Relaxed crystal structures

Zr2Nb2C3 (P4/mmm), relaxed in r2SCAN:
{"group": "P4/mmm", "cell": {"a": 4.646, "c": 4.444}, "sites": [["Zr", "1a", 0, 0, 0], ["Zr", "1c", 0.5, 0.5, 0], ["Nb", "2e", 0, 0.5, 0.5], ["C", "2f", 0, 0.5, 0], ["C", "1b", 0, 0, 0.5]]}

ZrNbC2 (C2/m), relaxed in r2SCAN:
{"group": "C2/m", "cell": {"a": 10.753, "b": 3.248, "c": 5.624, "beta": 100.11}, "sites": [["Zr", "4i", 0.3739, 0, 0.1258], ["Nb", "4i", 0.1234, 0, 0.3766], ["C", "2a", 0, 0, 0], ["C", "2d", 0, 0.5, 0.5], ["C", "4i", 0.2521, 0, 0.7382]]}
